Relaxed structures from a DFT study of AlH2I adsorbed on Al-terminated Al3Ta(110)

They can include metastable forms and reference structures, such as a clean host or a free molecule. Learned potentials proposed many of the starting structures, and made any amorphous part.

A slab (Al67H2ITa18), relaxed in rev-vdW-DF2 with the first 48 atoms held:
88
Lattice="10.8783 0 0 -2.7196 12.8247 0 0 0 25" pbc="T T F"
Al 1.36 2.138 6
Al 4.079 2.138 6
Al 6.799 2.138 6
Al 9.518 2.138 6
Al -1.36 6.412 6
Al 1.36 6.412 6
Al 4.079 6.412 6
Al 6.799 6.412 6
Al -1.36 10.687 6
Al 1.36 10.687 6
Al 4.079 10.687 6
Al 6.799 10.687 6
Al 0 0 7.36
Ta 2.72 0 7.36
Al 5.439 0 7.36
Ta 8.159 0 7.36
Ta 0 4.275 7.36
Al 2.72 4.275 7.36
Ta 5.439 4.275 7.36
Al 8.159 4.275 7.36
Al 0 8.55 7.36
Ta 2.72 8.55 7.36
Al 5.439 8.55 7.36
Ta 8.159 8.55 7.36
Al 1.36 2.138 8.72
Al 4.079 2.138 8.72
Al 6.799 2.138 8.72
Al 9.518 2.138 8.72
Al -1.36 6.412 8.72
Al 1.36 6.412 8.72
Al 4.079 6.412 8.72
Al 6.799 6.412 8.72
Al -1.36 10.687 8.72
Al 1.36 10.687 8.72
Al 4.079 10.687 8.72
Al 6.799 10.687 8.72
Ta 0 0 10.079
Al 2.72 0 10.079
Ta 5.439 0 10.079
Al 8.159 0 10.079
Al 0 4.275 10.079
Ta 2.72 4.275 10.079
Al 5.439 4.275 10.079
Ta 8.159 4.275 10.079
Ta 0 8.55 10.079
Al 2.72 8.55 10.079
Ta 5.439 8.55 10.079
Al 8.159 8.55 10.079
Al 1.362 2.137 11.4
Al 4.078 2.135 11.416
Al 6.799 2.135 11.415
Al 9.516 2.137 11.399
Al 1.36 6.408 11.422
Al 4.078 6.418 11.401
Al 6.801 6.417 11.403
Al 9.518 6.408 11.421
Al -1.359 10.686 11.42
Al 1.359 10.686 11.415
Al 4.08 10.692 11.412
Al 6.798 10.692 11.415
Ta 2.721 0 12.797
Ta 8.157 0.003 12.792
Ta 0 4.272 12.778
Ta 5.438 4.271 12.777
Ta 8.151 8.547 12.787
Ta 2.729 8.551 12.786
Al 0 0.002 13.031
Al 5.439 0.001 13.01
Al 2.725 4.294 12.981
Al 8.151 4.295 12.98
Al 5.44 8.565 12.995
Al -0.001 8.521 13.052
Al 1.372 2.139 14.036
Al 9.502 2.139 14.031
Al 4.109 6.424 14.027
Al 6.769 6.421 14.029
Al 4.079 10.685 14.049
Al 4.084 2.142 14.054
Al 6.796 2.141 14.054
Al 1.437 6.448 14.13
Al 9.442 6.441 14.131
Al -1.361 10.683 14.06
Al 1.358 10.683 14.054
Al 6.803 10.685 14.054
Al 0.008 4.685 15.444
H -1.21 5.905 15.824
H 1.211 5.923 15.819
I 0.07 2.944 17.332

A slab (Al67H2ITa18), relaxed in rev-vdW-DF2 with the first 48 atoms held:
88
Lattice="10.8783 0 0 -2.7196 12.8247 0 0 0 25" pbc="T T F"
Al 1.36 2.138 6
Al 4.079 2.138 6
Al 6.799 2.138 6
Al 9.518 2.138 6
Al -1.36 6.412 6
Al 1.36 6.412 6
Al 4.079 6.412 6
Al 6.799 6.412 6
Al -1.36 10.687 6
Al 1.36 10.687 6
Al 4.079 10.687 6
Al 6.799 10.687 6
Al 0 0 7.36
Ta 2.72 0 7.36
Al 5.439 0 7.36
Ta 8.159 0 7.36
Ta 0 4.275 7.36
Al 2.72 4.275 7.36
Ta 5.439 4.275 7.36
Al 8.159 4.275 7.36
Al 0 8.55 7.36
Ta 2.72 8.55 7.36
Al 5.439 8.55 7.36
Ta 8.159 8.55 7.36
Al 1.36 2.138 8.72
Al 4.079 2.138 8.72
Al 6.799 2.138 8.72
Al 9.518 2.138 8.72
Al -1.36 6.412 8.72
Al 1.36 6.412 8.72
Al 4.079 6.412 8.72
Al 6.799 6.412 8.72
Al -1.36 10.687 8.72
Al 1.36 10.687 8.72
Al 4.079 10.687 8.72
Al 6.799 10.687 8.72
Ta 0 0 10.079
Al 2.72 0 10.079
Ta 5.439 0 10.079
Al 8.159 0 10.079
Al 0 4.275 10.079
Ta 2.72 4.275 10.079
Al 5.439 4.275 10.079
Ta 8.159 4.275 10.079
Ta 0 8.55 10.079
Al 2.72 8.55 10.079
Ta 5.439 8.55 10.079
Al 8.159 8.55 10.079
Al 1.36 2.135 11.415
Al 4.077 2.137 11.4
Al 6.801 2.137 11.4
Al 9.517 2.135 11.416
Al -1.361 6.418 11.402
Al 1.362 6.417 11.403
Al 4.079 6.408 11.421
Al 6.799 6.408 11.422
Al -1.359 10.692 11.412
Al 1.359 10.692 11.414
Al 4.08 10.686 11.42
Al 6.798 10.686 11.415
Ta 2.718 0.003 12.792
Ta 8.159 -0.001 12.797
Ta -0.001 4.271 12.777
Ta 5.439 4.271 12.778
Ta 2.711 8.547 12.787
Ta 8.167 8.551 12.787
Al 0 0.001 13.01
Al 5.439 0.001 13.03
Al 2.712 4.294 12.98
Al 8.165 4.294 12.981
Al 0.001 8.565 12.995
Al 5.438 8.521 13.052
Al 4.063 2.138 14.032
Al 6.811 2.139 14.035
Al -1.331 6.423 14.027
Al 1.329 6.421 14.029
Al -1.361 10.685 14.049
Al 1.356 2.141 14.054
Al 9.523 2.141 14.054
Al 4.003 6.441 14.131
Al 6.876 6.447 14.13
Al 1.363 10.684 14.054
Al 4.078 10.682 14.06
Al 6.796 10.683 14.054
Al 5.446 4.684 15.444
H 4.23 5.906 15.823
H 6.65 5.92 15.819
I 5.486 2.947 17.335

A slab (Al67H2ITa18), relaxed in rev-vdW-DF2 with the first 48 atoms held:
88
Lattice="10.8783 0 0 -2.7196 12.8247 0 0 0 25" pbc="T T F"
Al 1.36 2.138 6
Al 4.079 2.138 6
Al 6.799 2.138 6
Al 9.518 2.138 6
Al -1.36 6.412 6
Al 1.36 6.412 6
Al 4.079 6.412 6
Al 6.799 6.412 6
Al -1.36 10.687 6
Al 1.36 10.687 6
Al 4.079 10.687 6
Al 6.799 10.687 6
Al 0 0 7.36
Ta 2.72 0 7.36
Al 5.439 0 7.36
Ta 8.159 0 7.36
Ta 0 4.275 7.36
Al 2.72 4.275 7.36
Ta 5.439 4.275 7.36
Al 8.159 4.275 7.36
Al 0 8.55 7.36
Ta 2.72 8.55 7.36
Al 5.439 8.55 7.36
Ta 8.159 8.55 7.36
Al 1.36 2.138 8.72
Al 4.079 2.138 8.72
Al 6.799 2.138 8.72
Al 9.518 2.138 8.72
Al -1.36 6.412 8.72
Al 1.36 6.412 8.72
Al 4.079 6.412 8.72
Al 6.799 6.412 8.72
Al -1.36 10.687 8.72
Al 1.36 10.687 8.72
Al 4.079 10.687 8.72
Al 6.799 10.687 8.72
Ta 0 0 10.079
Al 2.72 0 10.079
Ta 5.439 0 10.079
Al 8.159 0 10.079
Al 0 4.275 10.079
Ta 2.72 4.275 10.079
Al 5.439 4.275 10.079
Ta 8.159 4.275 10.079
Ta 0 8.55 10.079
Al 2.72 8.55 10.079
Ta 5.439 8.55 10.079
Al 8.159 8.55 10.079
Al 1.359 2.138 11.397
Al 4.079 2.135 11.412
Al 6.801 2.132 11.403
Al 9.519 2.138 11.437
Al -1.36 6.412 11.435
Al 1.358 6.412 11.397
Al 4.08 6.416 11.41
Al 6.802 6.418 11.404
Al -1.363 10.684 11.419
Al 1.357 10.684 11.414
Al 4.077 10.689 11.415
Al 6.796 10.693 11.417
Ta 0.019 4.275 12.747
Ta 2.716 -0.001 12.794
Ta 8.146 0.011 12.801
Ta 5.443 4.275 12.775
Ta 2.716 8.55 12.793
Ta 8.146 8.54 12.802
Al 2.736 4.274 12.961
Al 8.171 4.275 12.959
Al 5.43 8.556 13.004
Al 2.709 12.821 13.002
Al 10.874 0.016 13.055
Al -0.006 8.531 13.053
Al 6.769 2.135 14.027
Al 1.379 2.156 14.021
Al 1.38 6.393 14.02
Al 6.767 6.414 14.028
Al 4.074 2.146 14.054
Al 4.075 6.405 14.052
Al -1.366 10.682 14.06
Al 1.355 10.684 14.054
Al 4.081 10.697 14.054
Al 6.799 10.685 14.06
Al 9.483 2.134 14.175
Al 9.483 6.413 14.174
Al -0.386 4.273 15.421
H 9.492 2.88 15.831
H 9.493 5.67 15.829
I 1.44 4.275 17.22

A slab (Al67H2ITa18), relaxed in rev-vdW-DF2 with the first 48 atoms held:
88
Lattice="10.8783 0 0 -2.7196 12.8247 0 0 0 25" pbc="T T F"
Al 1.36 2.138 6
Al 4.079 2.138 6
Al 6.799 2.138 6
Al 9.518 2.138 6
Al -1.36 6.412 6
Al 1.36 6.412 6
Al 4.079 6.412 6
Al 6.799 6.412 6
Al -1.36 10.687 6
Al 1.36 10.687 6
Al 4.079 10.687 6
Al 6.799 10.687 6
Al 0 0 7.36
Ta 2.72 0 7.36
Al 5.439 0 7.36
Ta 8.159 0 7.36
Ta 0 4.275 7.36
Al 2.72 4.275 7.36
Ta 5.439 4.275 7.36
Al 8.159 4.275 7.36
Al 0 8.55 7.36
Ta 2.72 8.55 7.36
Al 5.439 8.55 7.36
Ta 8.159 8.55 7.36
Al 1.36 2.138 8.72
Al 4.079 2.138 8.72
Al 6.799 2.138 8.72
Al 9.518 2.138 8.72
Al -1.36 6.412 8.72
Al 1.36 6.412 8.72
Al 4.079 6.412 8.72
Al 6.799 6.412 8.72
Al -1.36 10.687 8.72
Al 1.36 10.687 8.72
Al 4.079 10.687 8.72
Al 6.799 10.687 8.72
Ta 0 0 10.079
Al 2.72 0 10.079
Ta 5.439 0 10.079
Al 8.159 0 10.079
Al 0 4.275 10.079
Ta 2.72 4.275 10.079
Al 5.439 4.275 10.079
Ta 8.159 4.275 10.079
Ta 0 8.55 10.079
Al 2.72 8.55 10.079
Ta 5.439 8.55 10.079
Al 8.159 8.55 10.079
Al 1.357 2.143 11.417
Al 4.076 2.134 11.419
Al 6.797 2.135 11.414
Al 9.516 2.139 11.415
Al -1.358 6.407 11.403
Al 1.36 6.413 11.437
Al 4.078 6.413 11.397
Al 6.799 6.41 11.412
Al -1.357 10.693 11.404
Al 1.359 10.687 11.435
Al 4.077 10.687 11.397
Al 6.8 10.691 11.41
Ta 2.739 8.55 12.747
Ta 8.156 0 12.793
Ta -0.013 4.286 12.801
Ta 5.435 4.274 12.794
Ta 8.163 8.55 12.775
Ta -0.012 12.815 12.802
Al 10.869 0.007 13.004
Al 8.148 4.271 13.002
Al 0.013 8.55 12.959
Al 5.456 8.549 12.961
Al 2.715 4.291 13.055
Al 2.714 12.806 13.052
Al 4.099 6.431 14.02
Al 9.489 6.41 14.027
Al -1.391 10.689 14.028
Al 4.1 10.668 14.02
Al 1.36 2.135 14.06
Al 4.073 2.133 14.06
Al 6.794 2.135 14.054
Al 9.52 2.147 14.054
Al 6.794 6.421 14.053
Al 6.795 10.68 14.051
Al 1.324 6.409 14.175
Al 1.325 10.688 14.174
Al 2.333 8.549 15.421
H 1.331 7.156 15.83
H 1.33 9.941 15.829
I 4.158 8.553 17.221

A slab (Al67H2ITa18), relaxed in rev-vdW-DF2 with the first 48 atoms held:
88
Lattice="10.8783 0 0 -2.7196 12.8247 0 0 0 25" pbc="T T F"
Al 1.36 2.138 6
Al 4.079 2.138 6
Al 6.799 2.138 6
Al 9.518 2.138 6
Al -1.36 6.412 6
Al 1.36 6.412 6
Al 4.079 6.412 6
Al 6.799 6.412 6
Al -1.36 10.687 6
Al 1.36 10.687 6
Al 4.079 10.687 6
Al 6.799 10.687 6
Al 0 0 7.36
Ta 2.72 0 7.36
Al 5.439 0 7.36
Ta 8.159 0 7.36
Ta 0 4.275 7.36
Al 2.72 4.275 7.36
Ta 5.439 4.275 7.36
Al 8.159 4.275 7.36
Al 0 8.55 7.36
Ta 2.72 8.55 7.36
Al 5.439 8.55 7.36
Ta 8.159 8.55 7.36
Al 1.36 2.138 8.72
Al 4.079 2.138 8.72
Al 6.799 2.138 8.72
Al 9.518 2.138 8.72
Al -1.36 6.412 8.72
Al 1.36 6.412 8.72
Al 4.079 6.412 8.72
Al 6.799 6.412 8.72
Al -1.36 10.687 8.72
Al 1.36 10.687 8.72
Al 4.079 10.687 8.72
Al 6.799 10.687 8.72
Ta 0 0 10.079
Al 2.72 0 10.079
Ta 5.439 0 10.079
Al 8.159 0 10.079
Al 0 4.275 10.079
Ta 2.72 4.275 10.079
Al 5.439 4.275 10.079
Ta 8.159 4.275 10.079
Ta 0 8.55 10.079
Al 2.72 8.55 10.079
Ta 5.439 8.55 10.079
Al 8.159 8.55 10.079
Al 1.357 2.135 11.414
Al 4.077 2.139 11.415
Al 6.796 2.143 11.417
Al 9.515 2.134 11.419
Al -1.361 6.413 11.397
Al 1.359 6.41 11.412
Al 4.081 6.407 11.403
Al 6.799 6.413 11.437
Al -1.362 10.687 11.397
Al 1.361 10.691 11.41
Al 4.082 10.693 11.404
Al 6.798 10.687 11.435
Ta 8.178 8.55 12.747
Ta 2.716 0 12.793
Ta -0.004 4.274 12.794
Ta 5.426 4.286 12.801
Ta 2.723 8.55 12.775
Ta 5.427 12.815 12.802
Al 5.43 0.006 13.004
Al 2.709 4.272 13.002
Al 0.016 8.549 12.962
Al 5.451 8.55 12.959
Al 8.154 4.291 13.055
Al 8.153 12.806 13.052
Al -1.341 6.431 14.021
Al 4.049 6.41 14.027
Al -1.34 10.668 14.02
Al 4.048 10.689 14.028
Al 1.354 2.135 14.054
Al 4.081 2.147 14.054
Al 6.799 2.135 14.06
Al 9.512 2.133 14.06
Al 1.355 6.421 14.054
Al 1.355 10.68 14.052
Al 6.763 6.409 14.175
Al 6.763 10.688 14.174
Al 7.772 8.548 15.421
H 6.772 7.153 15.83
H 6.77 9.942 15.83
I -1.285 8.546 17.224
